Relaxed structures: I-4 BPO4(100) on P4/nbm BaAl2Te4(100)

2 cells of BPO4(100) on 1 of BaAl2Te4(100), with [001] along [001]; the film is strained by +1.0% and −0.9% in the plane and −0.7% along its normal. The learned potential PET-MAD placed the film on the substrate, for up to three pairs of terminations. DFT then relaxed up to 6 Å on each side of the interface, with the rest of the substrate held and the rest of the film rigid, and the same atoms of each slab alone.

The interface (10 Al, 18 B, 5 Ba, 72 O, 18 P and 20 Te atoms), relaxed in r2SCAN+rVV10:
143
Lattice="6.7176 0 0 0 8.5429 0 0 0 56" pbc="T T F"
Te 1.679 2.79 7.324
Te 5.042 5.761 7.323
Al 3.36 4.275 8.711
Al 6.717 4.273 8.684
Ba 6.716 0 8.933
Te 5.037 2.844 10.168
Te 1.68 5.702 10.168
Te 1.693 1.444 11.636
Te 5.026 7.101 11.633
Al 0 0 13.058
Al 3.359 0 13.058
Ba 0 4.271 13.058
Te 5.028 1.436 14.494
Te 1.69 7.107 14.494
Te 1.69 2.836 15.894
Te 5.028 5.707 15.894
Ba 0 0 17.33
Al 0 4.271 17.33
Al 3.359 4.271 17.33
Te 5.028 2.836 18.765
Te 1.69 5.707 18.765
Te 1.69 1.436 20.165
Te 5.028 7.107 20.165
Al 0 0 21.601
Al 3.359 0 21.601
Ba 0 4.271 21.601
Te 1.691 7.112 23.04
Te 5.035 1.413 23.053
Te 1.623 2.814 24.4
Te 5.084 5.784 24.451
Al 3.331 4.294 25.724
Al 6.716 4.275 25.903
Ba 0.093 8.511 25.953
Te 4.916 2.778 27.111
Te 1.768 5.686 27.27
O 0.145 7.991 28.968
O 0.398 3.325 29.463
O 5.408 5.302 29.804
O 5.27 1.144 29.86
P 6.183 8.464 30.165
P 6.255 4.08 30.343
B 4.756 6.159 30.642
B 4.665 1.968 30.749
O 5.132 7.448 30.829
O 5.088 3.212 31.062
O 0.276 0.428 31.395
O 3.584 1.423 31.423
O 3.676 5.691 31.388
O 0.225 4.793 31.562
O 1.919 3.152 31.909
O 1.95 7.39 31.878
B 1.084 4.178 32.522
P 2.797 6.302 32.519
B 1.063 8.403 32.453
P 2.72 2.04 32.554
O 1.862 0.914 33.117
O 1.96 5.191 33.141
O 0.242 7.787 33.517
O 0.298 3.52 33.581
O 3.657 6.915 33.624
O 3.601 2.624 33.658
O 5.281 0.985 34.034
O 5.283 5.247 34.039
B 4.455 2.006 34.676
P 6.141 4.142 34.665
B 4.464 6.277 34.672
P 6.141 8.414 34.651
O 5.285 3.041 35.289
O 5.285 7.312 35.289
O 3.638 1.379 35.71
O 3.638 5.651 35.71
O 0.268 0.493 35.774
O 0.268 4.765 35.774
O 1.915 3.115 36.183
O 1.915 7.387 36.183
P 2.775 2.011 36.805
B 1.094 4.145 36.81
P 2.775 6.282 36.805
B 1.094 8.417 36.81
O 1.926 0.905 37.428
O 1.926 5.176 37.428
O 0.28 3.515 37.849
O 0.28 7.787 37.849
O 3.627 2.629 37.913
O 3.627 6.9 37.913
O 5.274 0.98 38.322
O 5.274 5.251 38.322
B 4.453 2.01 38.949
P 6.134 4.147 38.945
B 4.453 6.281 38.949
P 6.134 8.418 38.945
O 5.285 3.041 39.568
O 5.285 7.312 39.568
O 3.638 1.379 39.989
O 3.638 5.651 39.989
O 0.268 0.493 40.053
O 0.268 4.765 40.053
O 1.915 3.115 40.462
O 1.915 7.387 40.462
P 2.775 2.011 41.084
B 1.094 4.145 41.089
P 2.775 6.282 41.084
B 1.094 8.417 41.089
O 1.926 0.905 41.708
O 1.926 5.176 41.708
O 0.28 3.515 42.129
O 0.28 7.787 42.129
O 3.627 2.629 42.192
O 3.627 6.9 42.192
O 5.274 0.98 42.602
O 5.274 5.251 42.602
B 4.452 2.013 43.227
P 6.138 4.15 43.232
B 4.452 6.284 43.227
P 6.138 8.421 43.232
O 5.277 3.043 43.853
O 5.277 7.314 43.853
O 0.266 0.502 44.343
O 3.625 1.392 44.265
O 0.266 4.774 44.343
O 3.625 5.663 44.265
O 1.913 3.117 44.777
O 1.913 7.388 44.777
P 2.758 1.994 45.37
B 1.067 4.144 45.412
P 2.758 6.266 45.37
B 1.067 8.416 45.412
O 1.92 0.901 46.009
O 1.92 5.172 46.009
O 0.237 3.551 46.415
O 0.237 7.823 46.415
O 3.636 2.607 46.498
O 3.636 6.878 46.498
O 5.126 0.848 46.971
O 5.126 5.119 46.971
B 4.727 2.116 47.202
B 4.727 6.387 47.202
P 6.242 4.172 47.664
P 6.242 8.444 47.664
O 5.332 2.953 48.094
O 5.332 7.224 48.094
O 0.31 0.525 48.703
O 0.31 4.797 48.703

The strained slab of I-4 BPO4(100) alone (18 B, 72 O and 18 P atoms), relaxed in r2SCAN+rVV10:
108
Lattice="6.7176 0 0 0 8.5429 0 0 0 33.6" pbc="T T F"
O 0.307 3.497 7.066
O 0.307 7.768 7.066
O 5.347 1.086 7.665
O 5.347 5.357 7.665
P 6.241 4.133 8.099
P 6.241 8.404 8.098
B 4.734 1.923 8.549
B 4.734 6.194 8.549
O 5.123 3.193 8.799
O 5.123 7.464 8.799
O 0.25 0.485 9.341
O 3.647 1.421 9.258
O 0.25 4.756 9.341
O 3.647 5.692 9.258
O 1.937 3.132 9.741
O 1.937 7.404 9.741
B 1.08 4.158 10.339
B 1.08 8.43 10.338
P 2.77 2.037 10.385
P 2.77 6.309 10.385
O 1.927 0.915 10.98
O 1.927 5.187 10.98
O 0.28 3.525 11.407
O 0.281 7.796 11.407
O 3.636 2.64 11.492
O 3.636 6.912 11.492
O 5.29 0.989 11.891
O 5.29 5.26 11.892
B 4.466 2.014 12.528
P 6.148 4.151 12.512
B 4.466 6.286 12.528
P 6.148 8.422 12.512
O 5.291 3.05 13.144
O 5.291 7.321 13.144
O 0.274 0.503 13.628
O 3.644 1.389 13.565
O 0.274 4.774 13.628
O 3.644 5.66 13.565
O 1.921 3.125 14.038
O 1.921 7.396 14.038
P 2.781 2.021 14.66
B 1.1 4.155 14.665
P 2.781 6.292 14.66
B 1.1 8.426 14.665
O 1.932 0.914 15.283
O 1.932 5.186 15.283
O 0.285 3.525 15.704
O 0.285 7.796 15.704
O 3.633 2.638 15.768
O 3.633 6.91 15.768
O 5.279 0.989 16.177
O 5.279 5.261 16.177
B 4.459 2.019 16.804
P 6.14 4.156 16.799
B 4.459 6.291 16.804
P 6.14 8.428 16.799
O 5.291 3.05 17.423
O 5.291 7.321 17.423
O 3.644 1.389 17.844
O 3.644 5.66 17.844
O 0.274 0.503 17.907
O 0.274 4.774 17.907
O 1.921 3.125 18.317
O 1.921 7.396 18.317
P 2.781 2.021 18.939
B 1.1 4.155 18.944
P 2.781 6.292 18.939
B 1.1 8.426 18.944
O 1.932 0.914 19.562
O 1.932 5.186 19.562
O 3.633 2.638 20.047
O 0.285 3.525 19.983
O 3.633 6.91 20.047
O 0.285 7.796 19.983
O 5.279 0.989 20.456
O 5.279 5.261 20.456
B 4.458 2.022 21.082
P 6.144 4.159 21.087
B 4.458 6.294 21.082
P 6.144 8.431 21.087
O 5.283 3.052 21.708
O 5.283 7.324 21.708
O 3.631 1.401 22.119
O 3.631 5.673 22.119
O 0.272 0.512 22.198
O 0.272 4.783 22.198
O 1.919 3.126 22.632
O 1.919 7.398 22.632
P 2.764 2.004 23.225
P 2.764 6.275 23.225
B 1.073 4.154 23.267
B 1.073 8.425 23.267
O 1.926 0.91 23.864
O 1.926 5.182 23.864
O 0.243 3.561 24.27
O 0.243 7.832 24.27
O 3.642 2.616 24.353
O 3.642 6.888 24.353
O 5.132 0.857 24.826
O 5.132 5.129 24.826
B 4.733 2.125 25.057
B 4.733 6.397 25.057
P 6.247 4.182 25.519
P 6.247 8.453 25.519
O 5.338 2.962 25.949
O 5.338 7.234 25.949
O 0.316 0.535 26.558
O 0.316 4.806 26.558
